Relaxed structures from a DFT study of SiN(CH3)2 adsorbed on Si-terminated HfSi(210) (axes b < c < a)

They can include metastable forms and reference structures, such as a clean host or a free molecule. Learned potentials proposed many of the starting structures, and made any amorphous part.

A slab (C2H6Hf24NSi25), relaxed in rev-vdW-DF2 with the first 20 atoms held:
58
Lattice="11.48 0 0 -4.7718 9.3161 0 0 0 22.5" pbc="T T F"
Si 0.788 1.233 6
Si 4.815 4.577 6
Si -1.598 5.891 6
Si 2.429 9.235 6
Hf 9.566 1.217 6.156
Hf 3.223 2.393 6.156
Hf 7.18 5.875 6.156
Hf 0.837 7.051 6.156
Hf 6.514 2.595 6.669
Hf 0.172 3.771 6.669
Hf 4.129 7.253 6.669
Hf -2.214 8.428 6.669
Si 4.923 0.411 6.825
Si 8.95 3.754 6.825
Si 2.537 5.069 6.825
Si 6.564 8.412 6.825
Si 2.329 3.303 8.543
Si 7.395 4.618 8.543
Si -0.057 7.961 8.543
Si 5.009 9.276 8.543
Hf 0.75 1.104 8.76
Hf 4.688 4.616 8.753
Hf -1.647 5.764 8.762
Hf 2.305 9.272 8.75
Hf 9.173 2.487 9.242
Hf 1.638 6.007 9.232
Hf 4.025 1.336 9.253
Si 0.084 3.757 9.344
Hf 6.798 7.147 9.25
Si 6.444 2.527 9.355
Si 4.069 7.183 9.355
Si -2.304 8.415 9.384
Hf 2.226 3.335 11.225
Hf 7.383 4.533 11.183
Hf -0.12 7.953 11.164
Hf 4.997 9.182 11.181
Si -0.158 2.073 11.277
Si 4.968 3.321 11.329
Si -2.528 6.734 11.349
Si 2.579 7.978 11.347
Hf 6.812 1.247 11.609
Hf -0.782 4.756 11.619
Hf 4.364 5.894 11.624
Hf 1.598 0.103 11.778
Si 4.151 1.113 12.096
Si 9.075 2.558 12.067
Si 1.613 5.861 12.056
Si 6.651 7.188 12.062
Si 2.577 2.088 13.616
N 1.637 0.499 14.021
H -0.184 1.593 14.195
H -1.437 8.564 14.329
C 0.366 0.803 14.723
C -2.39 8.807 14.815
H 6.443 9.217 14.754
H -2.994 7.888 14.894
H 0.572 1.136 15.757
H -2.183 9.192 15.83

A slab (C2H6Hf24NSi25), relaxed in rev-vdW-DF2 with the first 20 atoms held:
58
Lattice="11.48 0 0 -4.7718 9.3161 0 0 0 22.5" pbc="T T F"
Si 0.788 1.233 6
Si 4.815 4.577 6
Si -1.598 5.891 6
Si 2.429 9.235 6
Hf 9.566 1.217 6.156
Hf 3.223 2.393 6.156
Hf 7.18 5.875 6.156
Hf 0.837 7.051 6.156
Hf 6.514 2.595 6.669
Hf 0.172 3.771 6.669
Hf 4.129 7.253 6.669
Hf -2.214 8.428 6.669
Si 4.923 0.411 6.825
Si 8.95 3.754 6.825
Si 2.537 5.069 6.825
Si 6.564 8.412 6.825
Si 2.329 3.303 8.543
Si 7.395 4.618 8.543
Si -0.057 7.961 8.543
Si 5.009 9.276 8.543
Hf 2.298 9.269 8.746
Hf 0.742 1.1 8.757
Hf 4.687 4.617 8.759
Hf -1.648 5.768 8.764
Hf 4.025 1.338 9.25
Hf 9.182 2.485 9.237
Hf 1.644 5.995 9.249
Si 6.457 2.522 9.345
Si 0.081 3.761 9.344
Hf 6.799 7.151 9.253
Si 4.069 7.181 9.358
Si -2.296 8.42 9.382
Hf 2.256 3.351 11.179
Hf 7.407 4.497 11.172
Hf -0.125 7.996 11.184
Hf 4.999 9.194 11.211
Si -0.143 2.105 11.278
Si -2.487 6.731 11.329
Si 2.572 7.981 11.333
Si 4.971 3.327 11.352
Hf 6.757 1.247 11.618
Hf -0.783 4.743 11.622
Hf 4.339 5.891 11.628
Hf 1.588 0.099 11.775
Si 9.054 2.561 12.048
Si 4.027 1.202 12.056
Si 1.607 5.851 12.077
Si 6.711 7.046 12.066
Si 6.168 8.791 13.566
N 1.162 0.102 14.042
H 0.411 2.088 14.204
H -2.709 7.514 14.344
C 1.095 1.413 14.736
H 2.096 1.872 14.753
C -2.762 8.496 14.833
H -1.743 8.911 14.91
H 0.738 1.281 15.773
H -3.175 8.367 15.849

A slab (C2H6Hf24NSi25), relaxed in rev-vdW-DF2 with the first 20 atoms held:
58
Lattice="11.48 0 0 -4.7718 9.3161 0 0 0 22.5" pbc="T T F"
Si 0.788 1.233 6
Si 4.815 4.577 6
Si -1.598 5.891 6
Si 2.429 9.235 6
Hf 9.566 1.217 6.156
Hf 3.223 2.393 6.156
Hf 7.18 5.875 6.156
Hf 0.837 7.051 6.156
Hf 6.514 2.595 6.669
Hf 0.172 3.771 6.669
Hf 4.129 7.253 6.669
Hf -2.214 8.428 6.669
Si 4.923 0.411 6.825
Si 8.95 3.754 6.825
Si 2.537 5.069 6.825
Si 6.564 8.412 6.825
Si 2.329 3.303 8.543
Si 7.395 4.618 8.543
Si -0.057 7.961 8.543
Si 5.009 9.276 8.543
Hf 4.69 4.65 8.726
Hf 0.734 1.113 8.759
Hf -1.655 5.773 8.758
Hf 2.304 9.26 8.769
Hf 4.031 1.321 9.233
Hf 9.191 2.472 9.226
Hf 1.648 6.003 9.247
Si 0.068 3.765 9.34
Hf 6.791 7.143 9.253
Si -2.315 8.418 9.348
Si 6.478 2.507 9.362
Si 4.073 7.185 9.434
Si 4.838 3.291 11.047
Hf 2.181 3.344 11.164
Hf 7.352 4.538 11.196
Hf -0.143 8.017 11.184
Hf 4.98 9.206 11.2
Si -0.157 2.08 11.351
Si -2.53 6.745 11.354
Si 2.572 7.995 11.405
Hf 1.576 0.094 11.615
Hf -0.795 4.747 11.627
Hf 6.697 1.296 11.736
Hf 4.395 5.781 11.84
Si 9.067 2.543 12.036
Si 6.66 7.257 12.02
Si 3.955 1.193 12.072
Si 1.579 5.877 12.058
Si 5.867 3.612 13.199
H 2.923 3.354 13.868
N 4.552 4.726 13.969
C 3.383 4.057 14.58
H 6.104 6.032 14.631
H 2.63 4.805 14.871
C 5.167 5.598 15.005
H 4.471 6.418 15.251
H 3.692 3.481 15.472
H 5.376 5.025 15.926

A slab (C2H6Hf24NSi25), relaxed in rev-vdW-DF2 with the first 20 atoms held:
58
Lattice="11.48 0 0 -4.7718 9.3161 0 0 0 22.5" pbc="T T F"
Si 0.788 1.233 6
Si 4.815 4.577 6
Si -1.598 5.891 6
Si 2.429 9.235 6
Hf 9.566 1.217 6.156
Hf 3.223 2.393 6.156
Hf 7.18 5.875 6.156
Hf 0.837 7.051 6.156
Hf 6.514 2.595 6.669
Hf 0.172 3.771 6.669
Hf 4.129 7.253 6.669
Hf -2.214 8.428 6.669
Si 4.923 0.411 6.825
Si 8.95 3.754 6.825
Si 2.537 5.069 6.825
Si 6.564 8.412 6.825
Si 2.329 3.303 8.543
Si 7.395 4.618 8.543
Si -0.057 7.961 8.543
Si 5.009 9.276 8.543
Hf 4.69 4.66 8.7
Hf 0.732 1.112 8.76
Hf -1.653 5.775 8.756
Hf 2.303 9.244 8.757
Hf 4.026 1.316 9.22
Hf 9.185 2.479 9.231
Hf 1.645 6.004 9.248
Si 0.069 3.771 9.339
Hf 6.79 7.142 9.254
Si 6.489 2.483 9.357
Si 4.073 7.184 9.428
Si -2.318 8.418 9.351
Si 4.876 3.299 10.92
Hf 2.194 3.37 11.199
Hf 7.314 4.54 11.185
Hf -0.164 8.019 11.19
Hf 4.969 9.2 11.207
Si -0.16 2.088 11.336
Si -2.562 6.731 11.347
Si 2.555 8.026 11.412
Hf 1.534 0.062 11.608
Hf -0.806 4.755 11.617
Hf 6.669 1.344 11.814
Hf 4.354 5.791 11.763
Si 9.056 2.559 12
Si 3.887 1.22 12.072
Si 1.563 5.896 12.064
Si 6.617 7.21 12.075
Si 4.827 3.329 13.251
N 6.252 2.267 13.979
H 7.48 4.01 14.096
H 5.071 0.551 14.454
C 7.202 3.14 14.708
C 5.806 1.214 14.927
H 8.122 2.585 14.947
H 6.677 0.61 15.233
H 6.743 3.505 15.645
H 5.355 1.661 15.832

A slab (C2H6Hf24NSi25), relaxed in rev-vdW-DF2 with the first 20 atoms held:
58
Lattice="11.48 0 0 -4.7718 9.3161 0 0 0 22.5" pbc="T T F"
Si 0.788 1.233 6
Si 4.815 4.577 6
Si -1.598 5.891 6
Si 2.429 9.235 6
Hf 9.566 1.217 6.156
Hf 3.223 2.393 6.156
Hf 7.18 5.875 6.156
Hf 0.837 7.051 6.156
Hf 6.514 2.595 6.669
Hf 0.172 3.771 6.669
Hf 4.129 7.253 6.669
Hf -2.214 8.428 6.669
Si 4.923 0.411 6.825
Si 8.95 3.754 6.825
Si 2.537 5.069 6.825
Si 6.564 8.412 6.825
Si 2.329 3.303 8.543
Si 7.395 4.618 8.543
Si -0.057 7.961 8.543
Si 5.009 9.276 8.543
Hf 4.684 4.613 8.744
Hf 0.74 1.107 8.76
Hf -1.646 5.764 8.753
Hf 2.3 9.278 8.753
Hf 9.172 2.495 9.244
Hf 1.637 5.992 9.225
Hf 6.787 7.134 9.233
Hf 4.027 1.341 9.251
Si 6.446 2.53 9.348
Si 0.077 3.754 9.341
Si -2.316 8.42 9.346
Si 4.062 7.181 9.407
Hf 2.238 3.351 11.181
Hf 7.395 4.514 11.165
Hf -0.141 8.016 11.18
Hf 4.954 9.198 11.249
Si -0.148 2.075 11.341
Si -2.459 6.723 11.336
Si 2.529 7.99 11.314
Si 4.943 3.347 11.355
Hf 1.607 0.091 11.624
Hf 6.729 1.261 11.62
Hf -0.783 4.724 11.622
Hf 4.348 5.932 11.791
Si 1.571 5.865 12.019
Si 6.771 7.124 11.961
Si 3.987 1.21 12.077
Si 9.034 2.551 12.053
Si 5.31 7.974 13.594
N 4.469 6.362 14.081
H 6.222 5.17 14.289
H 2.655 7.437 14.392
C 5.285 5.369 14.822
H 4.721 4.427 14.915
C 3.254 6.657 14.88
H 2.637 5.749 14.967
H 5.523 5.744 15.834
H 3.537 7 15.891
